Relaxed structures: Ni3Ge

In Ni3Ge, a fraction x of the Ge atoms was replaced by Pb. Every composition used one cell of 12 atoms with 3 of these sites, and the atoms and the lattice relaxed.

Ni9PbGe2 (P-3m1), relaxed in PBEsol:
{"group": "P-3m1", "cell": {"a": 5.112, "c": 6.21}, "sites": [["Ge", "2d", "1/3", "2/3", 0.3279], ["Ni", "3e", 0, 0.5, 0], ["Ni", "6i", 0.1714, 0.3427, 0.656], ["Pb", "1a", 0, 0, 0]]}

Ni9Pb2Ge (P-3m1), relaxed in PBEsol:
{"group": "P-3m1", "cell": {"a": 5.21, "c": 6.359}, "sites": [["Ge", "1a", 0, 0, 0], ["Ni", "3e", 0, 0.5, 0], ["Ni", "6i", 0.1616, 0.3231, 0.6837], ["Pb", "2d", "1/3", "2/3", 0.3446]]}

Ni3Pb (Pm-3m), relaxed in r2SCAN:
{"group": "Pm-3m", "cell": {"a": 3.764}, "sites": [["Ni", "3d", 0, 0, 0.5], ["Pb", "1b", 0.5, 0.5, 0.5]]}
